Relaxed point defects in Zn3N2 (Ia-3)

Each is one defect in a periodic cell, named by the atoms that it adds and removes. Nearby atoms may have rearranged, and its site needn't be the most stable one. Unless it was free, the lattice is the bulk crystal's, which may come from another functional.

One N vacancy (N31Zn48, charge +3), relaxed in r2SCAN:
79
Lattice="0 0 -9.7159 0 9.7159 0 9.7159 0 0" pbc="T T T"
N 7.303 7.119 -9.693
N 2.415 7.425 -9.613
Zn 3.27 1.11 -8.803
Zn 1.549 5.834 -8.848
Zn 6.212 3.614 -8.714
Zn 0.903 3.26 -8.626
Zn 4.005 8.212 -8.598
Zn 5.859 6.229 -8.487
Zn 8.069 8.329 -8.377
Zn 8.373 1.645 -8.337
Zn 3.616 3.832 -8.298
Zn 5.843 0.871 -8.168
Zn 8.599 5.699 -8.211
Zn 1.378 8.37 -8.073
N 4.837 2.435 -7.485
N 9.611 7.295 -7.433
N 7.431 0.1 -7.305
N 2.236 4.841 -7.282
N 7.091 4.821 -7.3
N 2.592 9.683 -7.308
N 9.691 2.409 -7.127
N 4.89 7.297 -7.095
Zn 1.097 0.897 -6.455
Zn 3.712 5.795 -6.348
Zn 8.484 3.849 -6.231
Zn 6.101 8.706 -6.215
Zn 3.83 1.426 -6.097
Zn 1.009 6.208 -6.104
Zn 5.794 3.374 -6.011
Zn 1.423 3.612 -5.898
Zn 3.485 8.485 -5.862
Zn 6.342 6.002 -5.798
Zn 8.843 8.16 -5.843
Zn 8.205 1.109 -5.707
N 4.858 0.001 -4.859
N 2.437 2.236 -4.878
N 4.856 4.857 -4.863
N 9.714 4.855 -4.859
N 2.417 7.092 -4.892
N 0 9.712 -4.863
N 7.297 2.62 -4.833
N 7.278 7.477 -4.844
Zn 1.507 8.597 -4.009
Zn 6.228 1.235 -3.853
Zn 0.873 1.547 -3.879
Zn 3.367 3.717 -3.93
Zn 8.289 6.097 -3.829
Zn 3.923 6.344 -3.719
Zn 8.704 3.497 -3.616
Zn 5.89 8.292 -3.618
Zn 3.612 1.011 -3.501
Zn 1.232 5.86 -3.49
Zn 5.998 3.922 -3.38
Zn 8.614 8.807 -3.272
N 4.827 2.418 -2.626
N 0.027 7.303 -2.596
N 7.122 0.025 -2.416
N 2.621 4.887 -2.421
N 7.475 4.871 -2.443
N 2.287 9.61 -2.416
N 0.101 2.408 -2.29
N 4.873 7.277 -2.242
Zn 8.332 1.34 -1.65
Zn 3.875 8.841 -1.551
Zn 1.112 4.004 -1.515
Zn 6.1 5.892 -1.429
Zn 1.344 8.066 -1.383
Zn 1.648 1.376 -1.345
Zn 3.85 3.488 -1.239
Zn 5.702 1.509 -1.116
Zn 8.816 6.449 -1.099
Zn 3.502 6.103 -1.015
Zn 8.16 3.873 -0.878
Zn 6.451 8.62 -0.902
N 7.3 2.284 -0.105
N 2.411 2.592 -0.034
N 4.856 4.859 -0.003
N 9.713 4.854 -0.005
N 4.858 9.715 -0.002

One interstitial N atom (N33Zn48, charge +1, atomic moments summing to 1.5 μB), loosely relaxed in r2SCAN:
81
Lattice="0 0 -9.7159 0 9.7159 0 9.7159 0 0" pbc="T T T"
N 7.259 7.078 -9.705
N 2.486 7.384 -9.644
N 0.041 9.076 -9.599
Zn 3.312 1.128 -8.787
Zn 1.533 5.885 -8.798
Zn 6.229 3.652 -8.715
Zn 0.947 3.299 -8.58
Zn 3.991 8.211 -8.574
Zn 5.848 6.243 -8.488
Zn 8.168 8.342 -8.481
Zn 8.486 1.609 -8.42
Zn 3.633 3.837 -8.299
Zn 5.931 0.915 -8.215
Zn 8.584 5.714 -8.208
Zn 1.342 8.426 -8.112
N 4.841 2.421 -7.481
N 9.657 7.213 -7.38
N 7.457 0.059 -7.309
N 2.25 4.827 -7.266
N 7.08 4.838 -7.277
N 2.616 9.683 -7.293
N 9.701 2.438 -7.088
N 4.889 7.289 -7.076
Zn 1.137 0.921 -6.414
Zn 3.706 5.797 -6.33
Zn 6.102 8.726 -6.251
Zn 8.489 3.865 -6.242
Zn 3.86 1.414 -6.081
Zn 1.021 6.22 -6.055
Zn 5.799 3.384 -6.028
Zn 1.415 3.615 -5.865
Zn 8.823 8.189 -5.898
Zn 3.478 8.487 -5.85
Zn 8.224 1.139 -5.766
Zn 6.334 6.028 -5.793
N 2.439 2.218 -4.88
N 7.28 2.617 -4.855
N 0 4.857 -4.859
N 4.859 4.857 -4.859
N 2.437 7.095 -4.862
N 0 9.714 -4.859
N 4.858 9.714 -4.858
N 7.278 7.494 -4.837
Zn 1.492 8.572 -3.951
Zn 6.238 1.225 -3.867
Zn 3.383 3.684 -3.925
Zn 8.301 6.097 -3.852
Zn 0.894 1.523 -3.819
Zn 8.697 3.492 -3.663
Zn 3.918 6.328 -3.689
Zn 5.857 8.298 -3.635
Zn 3.614 0.987 -3.465
Zn 1.227 5.847 -3.473
Zn 6.011 3.915 -3.388
Zn 8.58 8.791 -3.304
N 4.829 2.423 -2.641
N 0.015 7.274 -2.629
N 7.467 4.885 -2.452
N 7.101 0.029 -2.425
N 2.637 4.873 -2.441
N 2.26 9.652 -2.408
N 0.06 2.499 -2.338
N 4.875 7.291 -2.237
Zn 8.375 1.284 -1.607
Zn 1.133 3.998 -1.51
Zn 3.787 8.797 -1.502
Zn 6.084 5.875 -1.42
Zn 1.231 8.099 -1.298
Zn 1.548 1.37 -1.238
Zn 3.87 3.469 -1.23
Zn 5.726 1.501 -1.143
Zn 8.77 6.412 -1.137
Zn 3.489 6.059 -1.003
Zn 8.184 3.825 -0.92
Zn 6.405 8.585 -0.93
N 9.677 0.634 -0.12
N 7.232 2.326 -0.073
N 2.457 2.634 -0.014
N 0 4.856 -0.001
N 4.859 4.856 -0.001
N 4.859 9.715 0

One interstitial N atom (N33Zn48, charge +3), relaxed in r2SCAN:
81
Lattice="0 0 -9.7159 0 9.7159 0 9.7159 0 0" pbc="T T T"
N 7.283 7.092 -9.699
N 9.714 9.135 -9.657
N 2.454 7.398 -9.611
Zn 3.288 1.097 -8.793
Zn 1.551 5.831 -8.847
Zn 6.204 3.611 -8.711
Zn 0.944 3.283 -8.583
Zn 4.034 8.198 -8.598
Zn 5.854 6.208 -8.481
Zn 8.337 1.714 -8.304
Zn 3.629 3.817 -8.291
Zn 8.022 8.264 -8.336
Zn 5.863 0.859 -8.183
Zn 8.605 5.673 -8.204
Zn 1.443 8.283 -7.968
N 4.839 2.412 -7.485
N 9.62 7.242 -7.395
N 7.432 0.081 -7.294
N 2.236 4.813 -7.282
N 7.085 4.816 -7.294
N 2.606 9.672 -7.29
N 9.697 2.414 -7.11
N 4.889 7.277 -7.084
Zn 1.123 0.909 -6.428
Zn 3.707 5.774 -6.342
Zn 8.477 3.845 -6.227
Zn 6.101 8.703 -6.22
Zn 3.845 1.395 -6.095
Zn 1.01 6.181 -6.085
Zn 5.787 3.357 -6.013
Zn 1.428 3.606 -5.867
Zn 6.331 6 -5.796
Zn 8.843 8.153 -5.845
Zn 3.5 8.463 -5.846
Zn 8.21 1.097 -5.708
N 2.44 2.213 -4.886
N 0 4.842 -4.86
N 4.859 4.839 -4.862
N 2.426 7.069 -4.884
N 0 9.698 -4.859
N 4.861 9.699 -4.86
N 7.294 2.611 -4.837
N 7.276 7.47 -4.835
Zn 1.509 8.579 -4.009
Zn 6.22 1.216 -3.873
Zn 0.878 1.519 -3.868
Zn 3.386 3.679 -3.922
Zn 8.288 6.076 -3.853
Zn 3.926 6.312 -3.707
Zn 8.715 3.492 -3.639
Zn 5.87 8.277 -3.627
Zn 3.618 0.981 -3.505
Zn 1.239 5.841 -3.497
Zn 6.018 3.901 -3.386
Zn 8.593 8.778 -3.284
N 4.824 2.411 -2.636
N 0.021 7.274 -2.606
N 7.111 0.015 -2.426
N 2.629 4.871 -2.425
N 7.483 4.868 -2.441
N 2.284 9.609 -2.428
N 0.1 2.441 -2.322
N 4.876 7.268 -2.235
Zn 8.278 1.4 -1.744
Zn 1.109 4.014 -1.514
Zn 3.853 8.826 -1.543
Zn 1.698 1.426 -1.381
Zn 6.084 5.858 -1.434
Zn 1.376 7.98 -1.41
Zn 3.86 3.483 -1.238
Zn 5.688 1.494 -1.124
Zn 8.774 6.396 -1.136
Zn 3.509 6.078 -1.007
Zn 8.164 3.854 -0.874
Zn 6.43 8.585 -0.928
N 0.009 0.561 -0.052
N 7.263 2.291 -0.106
N 2.437 2.594 -0.017
N 0 4.842 -0.001
N 4.858 4.845 -0.002
N 4.858 9.702 -0.006

One interstitial N atom (N33Zn48, charge -3), relaxed in r2SCAN:
81
Lattice="0 0 -9.7159 0 9.7159 0 9.7159 0 0" pbc="T T T"
N 4.873 0.01 -9.7
N 0.019 4.858 -9.699
N 4.872 4.867 -9.7
N 7.188 6.942 -9.617
N 2.424 7.456 -9.645
N 0.834 0.83 -8.876
Zn 3.143 1.13 -8.798
Zn 1.483 5.926 -8.756
Zn 6.281 3.636 -8.719
Zn 8.285 8.513 -8.661
Zn 0.918 3.121 -8.586
Zn 8.686 1.448 -8.498
Zn 3.91 8.305 -8.462
Zn 5.753 6.243 -8.45
Zn 3.61 3.843 -8.301
Zn 8.499 5.83 -8.283
Zn 1.227 8.679 -8.267
Zn 5.937 0.955 -8.234
N 4.877 2.476 -7.457
N 9.674 7.315 -7.434
N 7.463 0.068 -7.286
N 7.069 4.866 -7.265
N 2.26 4.872 -7.233
N 2.798 9.644 -7.159
N 4.884 7.293 -7.037
N 9.647 2.558 -6.921
Zn 1.129 0.912 -6.599
Zn 3.69 5.824 -6.288
Zn 8.487 3.995 -6.227
Zn 6.099 8.751 -6.245
Zn 3.845 1.411 -6.106
Zn 0.998 6.276 -6.077
Zn 5.827 3.427 -6.029
Zn 1.414 3.605 -5.87
Zn 8.783 8.27 -5.918
Zn 8.313 1.253 -5.807
Zn 6.321 6.063 -5.792
Zn 3.488 8.482 -5.721
N 0.023 0.012 -4.853
N 4.867 0.01 -4.841
N 2.484 2.257 -4.838
N 7.298 2.677 -4.836
N 0.016 4.871 -4.845
N 4.877 4.872 -4.842
N 2.45 7.065 -4.847
N 7.272 7.494 -4.837
Zn 6.245 1.263 -3.971
Zn 3.43 3.687 -3.889
Zn 1.44 8.496 -3.879
Zn 0.96 1.479 -3.787
Zn 8.34 6.129 -3.828
Zn 3.924 6.315 -3.654
Zn 8.754 3.467 -3.617
Zn 5.888 8.337 -3.581
Zn 1.266 5.75 -3.468
Zn 3.637 0.996 -3.433
Zn 6.068 3.92 -3.398
Zn 8.601 8.81 -3.123
N 0.1 7.184 -2.764
N 4.871 2.448 -2.648
N 6.953 0.099 -2.537
N 2.678 4.877 -2.419
N 7.497 4.875 -2.445
N 2.283 9.669 -2.393
N 0.072 2.421 -2.258
N 4.876 7.263 -2.223
Zn 8.518 1.051 -1.439
Zn 1.255 3.9 -1.41
Zn 6.132 5.887 -1.377
Zn 3.803 8.777 -1.444
Zn 5.835 1.429 -1.221
Zn 4 3.486 -1.229
Zn 1.045 8.28 -1.197
Zn 8.816 6.591 -1.116
Zn 1.452 1.216 -1.022
Zn 3.467 6.096 -0.965
Zn 8.271 3.795 -0.934
Zn 6.618 8.601 -0.902
N 8.905 8.915 -0.8
N 2.563 2.788 -0.068
N 7.317 2.28 -0.043

One interstitial N atom (N33Zn48, charge +2, atomic moments summing to 0.8 μB), loosely relaxed in r2SCAN:
81
Lattice="0 0 -9.7159 0 9.7159 0 9.7159 0 0" pbc="T T T"
N 7.28 7.075 -9.708
N 9.708 9.113 -9.65
N 2.473 7.386 -9.617
Zn 3.296 1.104 -8.793
Zn 1.555 5.834 -8.833
Zn 6.214 3.621 -8.711
Zn 0.943 3.286 -8.574
Zn 4.029 8.194 -8.593
Zn 5.862 6.219 -8.484
Zn 8.415 1.649 -8.377
Zn 8.122 8.291 -8.42
Zn 3.629 3.817 -8.298
Zn 5.891 0.878 -8.197
Zn 8.6 5.684 -8.208
Zn 1.419 8.304 -8.013
N 4.836 2.409 -7.482
N 9.644 7.216 -7.383
N 7.451 0.061 -7.316
N 2.243 4.809 -7.272
N 7.083 4.822 -7.292
N 2.602 9.67 -7.299
N 9.694 2.42 -7.095
N 4.896 7.277 -7.081
Zn 1.128 0.912 -6.419
Zn 3.708 5.781 -6.339
Zn 8.479 3.851 -6.237
Zn 6.109 8.708 -6.238
Zn 3.846 1.386 -6.095
Zn 1.018 6.182 -6.07
Zn 5.794 3.358 -6.019
Zn 1.417 3.596 -5.867
Zn 8.831 8.166 -5.873
Zn 3.491 8.462 -5.852
Zn 6.34 6.003 -5.794
Zn 8.214 1.118 -5.747
N 2.44 2.204 -4.883
N 0.001 4.843 -4.857
N 4.859 4.839 -4.863
N 2.432 7.071 -4.876
N 0 9.699 -4.861
N 4.857 9.695 -4.858
N 7.285 2.608 -4.841
N 7.276 7.475 -4.836
Zn 1.504 8.566 -3.978
Zn 6.224 1.211 -3.872
Zn 3.381 3.674 -3.925
Zn 0.882 1.513 -3.845
Zn 8.305 6.091 -3.845
Zn 3.921 6.307 -3.699
Zn 8.702 3.496 -3.649
Zn 5.868 8.277 -3.627
Zn 3.606 0.982 -3.484
Zn 1.237 5.84 -3.478
Zn 6.015 3.902 -3.385
Zn 8.588 8.781 -3.295
N 4.823 2.413 -2.641
N 0.023 7.274 -2.62
N 7.11 0.015 -2.419
N 2.635 4.862 -2.428
N 7.477 4.876 -2.447
N 2.268 9.623 -2.411
N 0.073 2.462 -2.332
N 4.877 7.265 -2.238
Zn 8.291 1.385 -1.704
Zn 1.122 3.989 -1.51
Zn 3.83 8.806 -1.536
Zn 6.088 5.863 -1.421
Zn 1.599 1.383 -1.298
Zn 1.298 8.051 -1.34
Zn 3.859 3.47 -1.234
Zn 5.688 1.495 -1.13
Zn 8.784 6.4 -1.138
Zn 3.499 6.07 -1.007
Zn 8.167 3.851 -0.889
Zn 6.423 8.576 -0.928
N 0.006 0.581 -0.06
N 7.241 2.307 -0.101
N 2.439 2.607 -0.011
N 0.004 4.841 -0.002
N 4.857 4.846 0
N 4.858 9.7 -0.006

N in place of one Zn atom (N33Zn47, charge +1), loosely relaxed in r2SCAN:
80
Lattice="0 0 -9.7159 0 9.7159 0 9.7159 0 0" pbc="T T T"
N 0.055 0.017 -9.713
N 2.45 7.429 -9.707
Zn 6.313 3.569 -8.756
Zn 3.425 1.25 -8.71
Zn 1.476 6.078 -8.666
Zn 8.27 8.462 -8.707
Zn 5.816 6.258 -8.507
Zn 3.86 8.282 -8.506
Zn 8.782 1.432 -8.426
Zn 1.049 3.356 -8.439
Zn 6.057 0.873 -8.281
Zn 8.506 5.813 -8.272
Zn 3.719 3.948 -8.244
Zn 1.195 8.786 -8.226
N 4.913 2.427 -7.592
N 0.014 7.252 -7.547
N 2.623 0.036 -7.288
N 2.237 4.819 -7.289
N 7.075 4.825 -7.326
N 7.503 9.697 -7.31
N 4.851 7.272 -7.109
N 0.055 2.408 -7.03
Zn 8.551 3.863 -6.447
Zn 3.637 5.853 -6.294
Zn 6.064 8.717 -6.301
Zn 4.01 1.44 -6.101
Zn 5.807 3.413 -6.067
Zn 8.728 8.185 -6.082
Zn 1.275 0.987 -6.026
Zn 0.961 6.338 -6.039
Zn 8.31 1.137 -5.783
Zn 1.446 3.645 -5.773
Zn 6.293 6.018 -5.827
Zn 3.42 8.542 -5.833
N 2.581 2.236 -4.969
N 9.67 9.555 -4.98
N 7.231 2.549 -4.928
N 0.011 4.894 -4.902
N 4.849 4.861 -4.866
N 2.408 7.131 -4.853
N 7.25 7.463 -4.898
N 4.855 9.697 -4.878
Zn 6.183 1.218 -3.883
Zn 3.353 3.688 -3.921
Zn 8.43 3.715 -3.923
Zn 1.457 8.703 -3.938
Zn 8.28 6.214 -3.801
Zn 3.887 6.353 -3.687
Zn 5.84 8.29 -3.684
Zn 3.426 1.052 -3.477
Zn 5.91 3.917 -3.372
Zn 1.202 5.91 -3.444
Zn 8.569 8.856 -3.444
N 0.681 1.743 -3.241
N 0.089 2.61 -2.831
N 4.811 2.388 -2.637
N 9.669 7.293 -2.62
N 7.481 4.802 -2.467
N 2.636 4.896 -2.477
N 7.067 9.698 -2.46
N 2.314 9.58 -2.36
N 4.929 7.242 -2.24
Zn 3.772 8.714 -1.454
Zn 6.108 5.808 -1.431
Zn 8.335 0.633 -1.159
Zn 5.78 1.428 -1.204
Zn 3.921 3.385 -1.187
Zn 1.378 4.207 -1.198
Zn 1.075 8.191 -1.247
Zn 8.792 6.352 -1.149
Zn 3.494 6.07 -0.986
Zn 6.293 8.467 -0.979
Zn 1.607 1.023 -0.919
Zn 8.187 3.743 -0.91
N 7.38 2.184 -0.085
N 2.365 2.619 -0.088
N 4.884 4.814 -0.025
N 9.678 4.807 -0.016
N 7.285 7.048 0
N 4.875 9.713 0.001

N in place of one Zn atom (N33Zn47, charge +3), loosely relaxed in r2SCAN:
80
Lattice="0 0 -9.7159 0 9.7159 0 9.7159 0 0" pbc="T T T"
N 0.051 0.031 -9.698
N 7.266 7.06 -9.689
N 2.427 7.465 -9.693
Zn 3.378 1.204 -8.804
Zn 6.288 3.566 -8.737
Zn 1.445 6.06 -8.677
Zn 8.29 8.458 -8.697
Zn 3.939 8.235 -8.57
Zn 0.958 3.326 -8.542
Zn 5.818 6.245 -8.489
Zn 8.74 1.411 -8.415
Zn 6.064 0.863 -8.331
Zn 3.656 3.878 -8.277
Zn 1.266 8.733 -8.304
Zn 8.499 5.812 -8.236
N 4.865 2.404 -7.567
N 0.022 7.261 -7.547
N 2.263 4.835 -7.299
N 7.042 4.828 -7.329
N 7.49 9.715 -7.295
N 2.636 0.084 -7.245
N 4.822 7.284 -7.096
N 0.041 2.438 -7.03
Zn 8.409 3.812 -6.356
Zn 1.098 0.855 -6.299
Zn 4.196 1.146 -6.255
Zn 3.657 5.808 -6.296
Zn 6.115 8.632 -6.321
Zn 5.736 3.371 -6.053
Zn 8.748 8.189 -6.066
Zn 1.238 3.813 -5.979
Zn 0.965 6.413 -6.017
Zn 3.419 8.445 -5.886
Zn 6.305 5.966 -5.808
Zn 8.246 1.127 -5.738
N 9.662 9.596 -4.981
N 7.255 2.622 -4.889
N 4.824 4.82 -4.868
N 9.684 4.925 -4.874
N 7.229 7.448 -4.92
N 2.392 7.151 -4.822
N 4.839 9.711 -4.825
N 2.027 2.415 -4.483
Zn 1.472 8.762 -3.969
Zn 6.297 1.2 -3.897
Zn 8.579 3.639 -3.767
Zn 8.287 6.2 -3.822
N 1.183 2.337 -3.65
Zn 3.537 3.776 -3.74
Zn 3.868 6.408 -3.668
Zn 5.907 8.239 -3.648
Zn 3.71 0.83 -3.352
Zn 6.052 3.878 -3.411
Zn 1.196 5.967 -3.427
Zn 8.611 8.884 -3.414
N 0.352 2.391 -2.829
N 4.793 2.417 -2.674
N 9.633 7.308 -2.606
N 7.059 9.705 -2.454
N 7.526 4.8 -2.434
N 2.615 4.955 -2.448
N 2.287 9.644 -2.389
N 4.926 7.242 -2.223
Zn 6.089 5.778 -1.417
Zn 3.702 8.672 -1.447
Zn 1.042 8.216 -1.265
Zn 8.358 0.648 -1.177
Zn 5.79 1.424 -1.234
Zn 1.339 4.209 -1.241
Zn 3.937 3.37 -1.147
Zn 8.741 6.361 -1.144
Zn 1.51 1.099 -1.004
Zn 6.278 8.457 -0.973
Zn 8.19 3.73 -0.867
Zn 3.471 6.051 -0.933
N 7.341 2.175 -0.069
N 2.36 2.625 -0.097
N 4.843 0.004 -0.018
N 4.869 4.81 -0.007
N 9.675 4.804 0

N in place of one Zn atom (N33Zn47, charge -1, atomic moments summing to 1.5 μB), loosely relaxed in r2SCAN:
80
Lattice="0 0 -9.7159 0 9.7159 0 9.7159 0 0" pbc="T T T"
N 2.455 2.626 -9.711
N 9.715 4.817 -9.705
N 0.034 9.678 -9.683
Zn 6.307 3.602 -8.78
Zn 8.29 8.475 -8.757
Zn 3.422 1.186 -8.718
Zn 1.456 6.065 -8.724
Zn 5.813 6.274 -8.553
Zn 1.024 3.374 -8.455
Zn 3.844 8.267 -8.513
Zn 8.784 1.395 -8.425
Zn 6.085 0.91 -8.312
Zn 3.674 3.88 -8.29
Zn 8.513 5.821 -8.295
Zn 1.167 8.817 -8.197
N 4.911 2.418 -7.594
N 0.025 7.248 -7.552
N 2.626 0.01 -7.265
N 2.244 4.833 -7.294
N 7.079 4.837 -7.333
N 7.505 9.688 -7.317
N 4.866 7.263 -7.129
N 0.038 2.416 -7.034
Zn 8.554 3.886 -6.454
Zn 3.663 5.838 -6.335
Zn 6.059 8.727 -6.331
Zn 4.033 1.431 -6.104
Zn 5.802 3.415 -6.107
Zn 0.99 6.337 -6.064
Zn 8.737 8.17 -6.094
Zn 1.268 1.015 -5.974
Zn 1.437 3.651 -5.753
Zn 6.306 6.02 -5.846
Zn 3.415 8.549 -5.806
Zn 8.297 1.134 -5.749
N 2.618 2.248 -4.999
N 9.668 9.536 -4.999
N 7.17 2.559 -4.943
N 0.008 4.933 -4.941
N 4.855 4.871 -4.874
N 7.272 7.439 -4.899
N 4.881 9.673 -4.899
N 2.41 7.139 -4.834
Zn 6.174 1.192 -3.876
Zn 8.552 3.587 -3.942
Zn 3.357 3.718 -3.934
Zn 1.448 8.729 -3.918
Zn 8.311 6.153 -3.835
Zn 3.916 6.363 -3.712
Zn 5.874 8.276 -3.698
Zn 3.348 1.132 -3.455
Zn 5.981 3.868 -3.428
Zn 1.222 5.92 -3.433
Zn 8.594 8.862 -3.433
N 0.105 2.287 -3.254
N 4.823 2.389 -2.636
N 9.679 7.291 -2.605
N 7.521 4.767 -2.483
N 2.622 4.872 -2.458
N 2.302 9.618 -2.359
N 7.1 9.707 -2.436
N 4.938 7.243 -2.259
N 0.114 2.346 -1.949
Zn 6.117 5.783 -1.478
Zn 3.757 8.71 -1.471
Zn 8.474 0.841 -1.279
Zn 1.291 3.984 -1.318
Zn 5.807 1.414 -1.21
Zn 3.923 3.391 -1.2
Zn 8.804 6.288 -1.168
Zn 1.046 8.248 -1.207
Zn 1.534 1.142 -1.007
Zn 8.284 3.642 -0.973
Zn 3.472 6.041 -1.004
Zn 6.33 8.481 -0.988
N 7.334 2.18 -0.02
N 4.897 4.826 -0.046
N 7.296 7.037 -0.023
N 2.467 7.423 -0.019
N 4.884 9.687 -0.008

N in place of one Zn atom (N33Zn47, charge -3), relaxed in r2SCAN:
80
Lattice="0 0 -9.7159 0 9.7159 0 9.7159 0 0" pbc="T T T"
N 2.552 2.603 -9.658
N 7.174 2.177 -9.612
N 9.664 9.555 -9.615
Zn 1.505 6.013 -8.761
Zn 0.919 3.32 -8.71
Zn 6.242 3.658 -8.748
Zn 8.251 8.445 -8.698
Zn 3.442 1.162 -8.628
Zn 3.863 8.261 -8.573
Zn 8.728 1.372 -8.524
Zn 5.814 6.267 -8.55
Zn 6.07 0.978 -8.27
Zn 3.637 3.825 -8.275
Zn 8.544 5.796 -8.335
Zn 1.179 8.685 -8.23
N 9.711 7.206 -7.5
N 4.867 2.405 -7.436
N 7.121 4.83 -7.323
N 2.325 4.924 -7.289
N 2.591 9.666 -7.271
N 7.501 9.697 -7.285
N 0.049 2.422 -7.167
N 4.887 7.283 -7.157
Zn 8.592 3.862 -6.438
Zn 6.071 8.712 -6.377
Zn 3.773 5.832 -6.32
Zn 1.223 0.999 -6.185
Zn 5.892 3.386 -6.051
Zn 1.063 6.318 -6.105
Zn 8.775 8.177 -6.063
Zn 4.029 1.405 -5.904
Zn 1.507 3.696 -5.934
Zn 6.402 6.017 -5.84
Zn 3.424 8.562 -5.794
Zn 8.254 1.093 -5.734
N 2.544 2.323 -5.046
N 0.038 4.903 -4.997
N 4.966 9.609 -4.981
N 9.7 9.598 -4.958
N 4.962 4.877 -4.884
N 7.287 2.559 -4.839
N 2.453 7.135 -4.835
N 7.343 7.403 -4.838
Zn 8.897 3.312 -3.932
Zn 3.603 3.558 -3.898
Zn 8.368 5.982 -3.88
Zn 1.449 8.634 -3.892
Zn 5.985 1.202 -3.826
Zn 3.961 6.28 -3.683
Zn 5.863 8.259 -3.705
Zn 1.288 5.899 -3.524
Zn 8.535 8.723 -3.482
Zn 1.837 1.537 -3.432
Zn 6.228 3.89 -3.394
N 0.521 2.788 -2.708
N 0.013 7.255 -2.65
N 4.97 2.549 -2.629
N 2.791 4.946 -2.515
N 7.011 9.611 -2.479
N 7.576 4.858 -2.354
N 2.133 9.69 -2.305
N 4.89 7.314 -2.225
Zn 1.221 4.223 -1.573
Zn 3.758 8.943 -1.631
Zn 8.461 0.641 -1.452
N 9.557 2.177 -1.54
Zn 6.079 5.793 -1.447
Zn 5.788 1.467 -1.191
Zn 3.853 3.411 -1.239
Zn 8.752 6.268 -1.232
Zn 1.019 8.265 -1.218
Zn 3.487 6.142 -1.006
Zn 6.274 8.469 -0.957
Zn 8.247 3.523 -0.945
Zn 1.376 1.169 -0.752
N 0.079 4.882 -0.038
N 4.857 4.86 -0.015
N 7.292 7.04 -0.001
N 2.43 7.452 -0.001
N 4.865 9.696 -0.02

N in place of one Zn atom (N33Zn47, charge -2, atomic moments summing to 0.8 μB), loosely relaxed in r2SCAN:
80
Lattice="0 0 -9.7159 0 9.7159 0 9.7159 0 0" pbc="T T T"
N 7.235 2.143 -9.654
N 2.503 2.618 -9.688
N 9.676 9.596 -9.61
Zn 6.269 3.621 -8.764
Zn 1.477 6.023 -8.763
Zn 8.261 8.435 -8.695
Zn 3.431 1.179 -8.645
Zn 0.981 3.366 -8.579
Zn 5.817 6.255 -8.56
Zn 3.864 8.258 -8.579
Zn 8.729 1.37 -8.411
Zn 6.065 0.947 -8.288
Zn 3.664 3.848 -8.281
Zn 8.528 5.786 -8.333
Zn 1.188 8.691 -8.222
N 4.876 2.404 -7.482
N 9.702 7.213 -7.518
N 7.109 4.816 -7.332
N 2.296 4.897 -7.307
N 2.598 9.678 -7.278
N 7.507 9.704 -7.288
N 4.883 7.273 -7.169
N 0.055 2.437 -7.114
Zn 8.578 3.87 -6.416
Zn 6.078 8.701 -6.374
Zn 3.742 5.836 -6.339
Zn 1.233 1.005 -6.177
Zn 5.883 3.395 -6.073
Zn 1.046 6.339 -6.101
Zn 8.776 8.188 -6.058
Zn 4.046 1.409 -5.931
Zn 1.494 3.713 -5.873
Zn 6.375 6.02 -5.855
Zn 3.429 8.567 -5.794
Zn 8.248 1.096 -5.69
N 2.562 2.322 -5.058
N 0.036 4.935 -4.985
N 4.971 9.616 -4.985
N 9.703 9.601 -4.956
N 4.934 4.875 -4.89
N 7.319 7.426 -4.868
N 7.271 2.577 -4.849
N 2.45 7.129 -4.845
Zn 8.805 3.455 -3.892
Zn 3.585 3.563 -3.888
Zn 8.367 6.076 -3.883
Zn 1.44 8.608 -3.894
Zn 5.982 1.223 -3.844
Zn 3.944 6.285 -3.703
Zn 5.87 8.272 -3.708
Zn 1.936 1.471 -3.462
Zn 1.269 5.884 -3.493
Zn 6.186 3.919 -3.415
Zn 8.555 8.807 -3.447
N 0.481 2.672 -2.823
N 4.964 2.554 -2.633
N 0.004 7.277 -2.648
N 2.721 4.903 -2.498
N 7.043 9.661 -2.458
N 7.611 4.835 -2.404
N 2.145 9.669 -2.301
N 4.898 7.288 -2.247
N 9.613 2.205 -1.652
Zn 3.77 8.914 -1.634
Zn 1.27 4.087 -1.469
Zn 6.106 5.781 -1.466
Zn 8.389 0.681 -1.254
Zn 5.772 1.45 -1.213
Zn 3.891 3.394 -1.219
Zn 8.776 6.263 -1.23
Zn 1.025 8.257 -1.215
Zn 8.252 3.544 -0.95
Zn 3.484 6.118 -1.019
Zn 6.287 8.462 -0.969
Zn 1.392 1.133 -0.763
N 0.047 4.825 -0.037
N 4.88 4.843 -0.037
N 7.301 7.03 -0.019
N 2.428 7.438 -0.01
N 4.865 9.695 -0.032
